Relaxed surfaces of Ca3P2O8 (P-1)

Miller indices refer to the conventional cell with roughly a = 6.6 Å, b = 9.2 Å, c = 11.3 Å, alpha = 89.0°, beta = 89.3°, gamma = 83.2°. A slab's termination, or an adsorbate's site, needn't be the most stable one. Unless it was free, the lattice is the bulk crystal's, which may come from another functional.

A (001) slab (12 Ca, 32 O and 8 P atoms), relaxed in r2SCAN:
52
Lattice="6.5846 0 0 1.0903 9.1086 0 0 0 26.1015" pbc="T T F"
O 4.361 3.648 7.792
O 0.141 0.146 8.146
O 1.758 3.831 8.124
O 5.258 8.38 8.244
Ca 6.266 4.905 8.576
P 3.197 3.962 8.693
O 7.281 6.946 8.692
P 6.687 8.379 8.781
Ca 3.03 7.558 8.858
O 3.465 5.381 9.289
Ca 1.163 1.773 9.358
O 3.104 3.02 9.967
O 6.105 3.038 10.241
O 6.647 8.898 10.265
O 2.385 0.259 10.789
O 6.709 5.362 10.904
Ca 4.361 1.536 11.171
O 2.553 7.12 11.164
P 6.346 3.982 11.461
Ca 2.825 4.86 11.55
P 3.293 8.272 11.883
Ca 6.897 7.582 12.107
O 0.958 3.443 12.261
O 5.028 3.986 12.27
O 4.618 7.812 12.489
O 2.382 8.726 13.034
O 5.546 0.766 13.067
O 3.31 1.68 13.612
O 2.9 5.506 13.831
O 6.97 6.049 13.841
Ca 1.031 1.91 13.995
P 4.635 1.219 14.218
Ca 5.103 4.632 14.551
P 1.581 5.51 14.64
O 5.374 2.371 14.938
Ca 3.567 7.955 14.931
O 1.219 4.129 15.198
O 4.452 0.124 15.313
O 1.281 0.594 15.836
O 1.823 6.454 15.86
O 4.824 6.472 16.134
Ca 6.765 7.719 16.744
O 4.463 4.111 16.812
Ca 4.898 1.934 17.244
P 1.241 1.112 17.321
O 0.647 2.546 17.41
P 4.731 5.53 17.408
Ca 1.662 4.587 17.526
O 2.67 1.111 17.858
O 0.112 0.237 17.956
O 6.17 5.66 17.978
O 3.567 5.844 18.309

A (110) slab (24 Ca, 64 O and 16 P atoms), relaxed in r2SCAN:
104
Lattice="10.6374 0 0 0.0986 11.2569 0 0 0 26.4028" pbc="T T F"
O 1.453 3.491 7.66
O 5.143 9.28 7.958
O 2.739 5.744 8.074
O 0.545 10.866 8.219
Ca 4.654 7.04 8.317
O 7.125 3.336 8.362
O 3.849 0.302 8.489
Ca 1.799 1.346 8.484
O 6.296 0.195 8.58
P 2.182 4.409 8.612
O 10.359 8.458 8.573
O 8.948 5.176 8.74
O 6.577 5.856 8.731
P 5.13 10.564 8.785
Ca 5.174 2.279 8.908
P 7.536 4.652 9.053
O 3.347 3.538 9.222
Ca 8.476 7.409 9.18
P 10.685 9.836 9.213
Ca 8.251 1.081 9.429
O 1.322 4.811 9.863
Ca 1.319 7.138 9.852
O 9.421 10.387 9.934
O 3.618 7.646 10.181
O 10.131 2.148 10.347
O 1.072 9.485 10.341
O 5.009 10.182 10.28
O 7.556 4.343 10.567
O 1.673 0.992 10.804
Ca 9.897 4.423 11.019
O 9.762 6.733 11.09
O 5.03 2.466 11.206
O 7.064 0.925 11.348
P 0.497 1.749 11.445
O 8.011 8.391 11.351
Ca 3.059 4.02 11.522
O 4.711 5.77 11.52
Ca 3.011 10.392 11.466
P 3.818 7.016 11.579
O 2.399 6.522 11.976
P 5.85 1.5 12.093
O 1.055 3.015 12.131
Ca 6.283 9.675 12.081
P 8.797 7.324 12.174
Ca 9.989 10.033 12.228
Ca 6.521 4.567 12.514
O 4.356 8.112 12.531
O 10.45 0.95 12.583
O 4.992 0.349 12.652
O 7.874 6.332 12.83
O 8.786 3.636 13.139
O 1.458 9.367 13.068
O 6.312 2.305 13.335
O 9.621 8.035 13.263
O 10.533 5.34 13.573
O 2.679 0.066 13.75
O 7.957 10.722 13.82
O 3.414 3.56 13.872
Ca 1.249 7.105 13.889
Ca 8.417 1.639 14.175
P 9.609 4.348 14.229
Ca 1.486 1.997 14.322
O 6.714 8.657 14.272
P 1.92 10.172 14.31
O 5.37 5.15 14.427
P 3.952 4.656 14.824
Ca 4.759 1.28 14.937
O 3.058 5.902 14.883
Ca 4.711 7.652 14.88
P 7.273 9.923 14.957
O 10.396 3.281 15.052
O 0.706 10.747 15.055
O 2.739 9.206 15.197
O 8.645 4.939 15.313
Ca 8.509 7.249 15.383
O 6.096 10.68 15.598
O 0.213 7.329 15.836
O 2.76 1.49 16.123
O 6.698 2.187 16.062
O 8.276 9.524 16.056
O 4.151 4.026 16.221
O 8.986 1.285 16.469
O 6.448 6.861 16.54
Ca 6.45 4.534 16.55
Ca 10.156 10.591 16.974
P 7.722 1.836 17.19
Ca 9.931 4.263 17.223
O 4.423 8.134 17.181
P 0.234 7.02 17.349
Ca 2.596 9.393 17.495
P 2.639 1.108 17.618
O 1.193 5.816 17.672
O 9.459 6.496 17.662
O 1.374 0.22 17.823
O 8.047 3.214 17.83
P 5.587 7.263 17.791
O 3.822 0.113 17.914
Ca 5.97 10.326 17.919
O 0.644 8.336 18.041
Ca 3.116 4.632 18.085
O 7.225 0.806 18.183
O 5.03 5.928 18.329
O 2.626 2.392 18.445
O 6.316 8.181 18.742

A (-111) slab (36 Ca, 96 O and 24 P atoms), relaxed in r2SCAN with the first 56 atoms held:
156
Lattice="11.911 0 0 4.4708 12.3192 0 0 0 29.5094" pbc="T T F"
Ca 11.845 7.399 12.11
Ca 9.739 10.634 12.07
Ca 6.642 1.685 12.839
Ca 4.536 4.92 12.799
O 8.471 7.48 13.2
O 3.867 9.029 13.237
Ca 14.48 11.53 13.208
O 13.348 8.542 13.336
O 10.116 3.502 13.447
O 3.245 1.146 13.534
O 8.999 1.224 13.542
O 10.575 8.913 13.454
O 0.322 0.551 13.618
O 3.1 6.611 13.681
Ca 6.172 8.777 13.759
P 14.706 8.103 13.894
O 8.326 9.814 13.892
O 10.549 12.067 13.919
O 11.272 6.226 14.004
O 5.063 2.843 14.145
Ca 8.496 5.4 14.129
O 6.039 6.057 14.082
P 9.207 8.541 14.054
Ca 12.373 2.828 14.159
P 9.26 2.529 14.296
P 3.697 2.216 14.534
O 7.891 3.196 14.553
O 2.695 3.385 14.648
O 6.019 10.982 14.862
O 12.734 11.171 14.957
P 5.016 12.15 14.976
P 11.365 11.838 15.213
O 14.586 8.309 15.427
Ca 12.128 8.966 15.38
Ca 8.252 11.538 15.351
O 15.561 11.524 15.364
P 11.418 5.825 15.455
O 9.353 8.14 15.506
O 10.076 2.3 15.59
O 12.299 4.552 15.617
P 5.919 6.263 15.615
Ca 2.541 5.589 15.751
O 5.614 7.756 15.828
O 3.92 1.496 15.891
O 7.155 0.823 15.968
O 0.998 0.901 15.976
O 10.049 5.454 16.055
O 10.508 10.865 16.063
O 7.276 5.824 16.173
Ca 6.144 2.836 16.301
O 4.847 5.337 16.272
O 12.153 6.886 16.309
Ca 9.511 0.362 16.671
Ca 4.177 9.446 16.711
Ca 10.885 3.733 17.439
Ca 8.779 6.968 17.399
Ca 7.631 5.493 8.035
O 4.997 5.423 8.086
O 6.568 1.014 8.491
Ca 7.133 12.183 8.602
O 11.712 6.76 8.723
O 9.237 7.137 8.655
O 9.344 11.433 8.679
O 9.969 4.774 8.815
Ca 10.247 9.341 8.85
O 4.077 7.659 8.907
O 15.355 11.539 8.942
O 12.359 10.457 8.975
P 10.376 6.202 9.206
P 5.036 6.493 9.196
P 5.445 0.428 9.314
O 6.505 6.956 9.312
O 6.435 10.159 9.266
O 4.197 1.371 9.352
O 6.961 3.961 9.386
Ca 13.905 6.587 9.393
O 1.963 4.171 9.53
Ca 8.429 0.427 9.625
O 0.935 0.797 9.561
Ca 4.374 3.641 9.624
P 11.456 0.22 9.941
O 10.468 1.383 10.152
Ca 4.104 9.586 10.206
O 13.733 8.75 10.324
P 12.709 9.901 10.364
O 4.545 5.842 10.519
O 8.55 9.287 10.48
P 7.154 9.969 10.603
O 5.962 0.149 10.76
O 10.297 6.285 10.761
P 7.229 3.708 10.86
O 11.352 9.323 10.883
Ca 10.271 3.536 10.994
Ca 8.046 7.106 10.961
O 8.108 2.455 11.051
P 1.727 4.156 11.06
O 7.461 11.346 11.224
O 13.203 11.046 11.266
O 16.159 11.76 11.275
O 13.275 5.611 11.427
O 5.87 3.431 11.536
O 6.282 9.051 11.479
O 12.533 3.194 11.612
O 7.946 4.88 11.564
O 3.039 3.62 11.665
Ca 1.761 0.863 11.806
Ca 2.482 1.184 17.704
O 5.674 10.747 17.844
O 12.678 9.486 17.946
O 8.092 11.173 17.898
O 2.432 5.316 18.031
O 14.754 10.935 17.974
O 7.349 8.755 18.083
O 4.465 2.606 18.234
O 7.421 3.32 18.243
O 1.253 3.021 18.286
P 6.987 10.21 18.45
Ca 12.579 7.261 18.548
Ca 10.353 10.83 18.516
O 12.517 11.911 18.458
O 9.273 5.044 18.626
P 13.396 10.658 18.649
O 10.192 1.899 18.749
O 10.328 8.082 18.748
P 13.471 4.398 18.906
O 12.074 5.08 19.029
O 4.169 8.525 18.991
P 7.916 4.466 19.146
O 6.892 5.617 19.186
Ca 4.61 4.78 19.304
O 5.685 0.664 19.357
P 4.697 1.828 19.568
O 3.308 1.25 19.948
Ca 7.725 1.62 19.884
Ca 4.34 10.725 19.886
O 6.75 10.195 19.979
Ca 6.72 7.78 20.116
O 13.664 10.406 20.124
O 11.957 0.677 20.157
P 10.709 1.619 20.195
O 2.278 4.207 20.244
O 14.12 7.411 20.197
P 3.678 7.874 20.313
P 10.249 8.165 20.304
O 8.265 3.909 20.534
O 5.27 2.828 20.567
O 4.636 6.707 20.602
Ca 10.377 5.026 20.66
O 10.655 9.593 20.694
O 11.281 2.933 20.831
O 8.913 7.606 20.787
Ca 1.581 2.184 20.908
O 11.388 7.23 20.855
O 9.586 1.034 21.019
O 3.716 8.943 21.423
Ca 12.994 8.873 21.474

A (100) slab (24 Ca, 64 O and 16 P atoms), relaxed in r2SCAN with the first 46 atoms held:
104
Lattice="9.1736 0 0 0.2051 11.2554 0 0 0 28.8292" pbc="T T F"
Ca 2.574 1.094 11.872
P 6.252 1.628 11.942
Ca 2.546 7.556 11.906
O 0.946 3.391 11.967
O 7.177 2.864 12.083
Ca 5.057 4.324 12.347
O 5.038 6.602 12.31
O 0.345 0.102 12.399
P 1.965 4.508 12.358
O 8.194 9.419 12.664
O 1.27 5.79 12.849
Ca 5.961 9.95 13.184
O 6.336 0.906 13.307
Ca 8.423 6.979 13.298
P 0.217 10.156 13.324
O 2.917 3.889 13.386
O 1.373 9.135 13.399
O 4.048 8.464 13.535
Ca 8.856 1.973 13.644
P 4.988 7.236 13.721
O 7.255 5.145 14.048
O 2.698 0.696 14.135
O 6.349 7.824 14.134
O 5.377 3.611 14.695
O 9.029 10.739 14.694
O 4.471 6.29 14.782
P 6.739 4.198 15.109
Ca 2.87 9.461 15.185
O 7.679 2.971 15.295
O 1.18 2.3 15.43
O 8.809 7.545 15.443
P 2.336 1.279 15.505
Ca 3.304 4.455 15.531
O 5.39 10.529 15.522
Ca 5.766 1.484 15.645
O 1.283 5.645 15.98
O 3.533 2.015 16.165
O 2.002 0.078 16.431
O 6.689 4.833 16.52
P 0.588 6.926 16.471
Ca 6.67 7.111 16.482
O 4.55 8.57 16.747
Ca 9.18 3.879 16.923
O 1.607 8.043 16.862
P 5.475 9.806 16.887
Ca 9.153 10.341 16.957
O 1.887 0.528 7.608
O 5.793 5.743 8.045
O 6.614 3.262 8.519
O 4.229 3.803 8.595
Ca 2.34 9.676 8.657
O 0.469 2.406 8.817
P 5.631 4.431 8.768
P 1.409 1.193 8.887
O 8.116 7.932 8.962
O 4.561 10.599 9.1
Ca 4.923 1.617 9.171
Ca 2.132 4.122 9.155
O 0.432 5.754 9.2
O 2.644 1.764 9.683
O 1.041 11.252 9.727
P 9.051 7.064 9.812
Ca 6.073 7.063 9.962
O 3.841 8.484 10.104
Ca 8.18 3.827 10.187
O 1.034 8.04 10.227
O 5.911 4.776 10.286
P 4.688 9.764 10.384
Ca 8.319 10.144 10.455
O 6.116 9.299 10.726
O 6.707 0.755 10.761
O 8.19 6.601 11.03
O 2.835 4.928 11.142
O 4.816 2.101 11.606
O 4.145 10.532 11.594
O 7.582 0.903 17.236
O 6.911 9.334 17.223
O 8.891 6.507 17.687
O 3.536 4.834 17.799
O 5.61 2.136 18.103
O 5.019 10.68 18.068
Ca 3.408 1.291 18.374
P 7.038 1.67 18.445
O 5.816 6.659 18.543
O 1.519 3.395 18.602
Ca 3.547 7.608 18.642
O 7.886 2.95 18.725
Ca 5.654 4.371 18.867
P 2.675 4.37 19.017
O 1.512 0.182 19.102
O 9.082 9.671 19.146
O 2.121 5.68 19.629
O 7.166 0.835 19.73
Ca 0.421 7.313 19.674
Ca 6.804 9.818 19.658
O 3.611 3.503 19.867
P 1.144 10.242 19.943
O 2.084 9.029 20.012
P 6.095 7.004 20.061
Ca 0.213 1.759 20.172
O 7.498 7.632 20.234
O 5.112 8.172 20.31
O 5.933 5.692 20.784
O 0.666 10.907 21.221
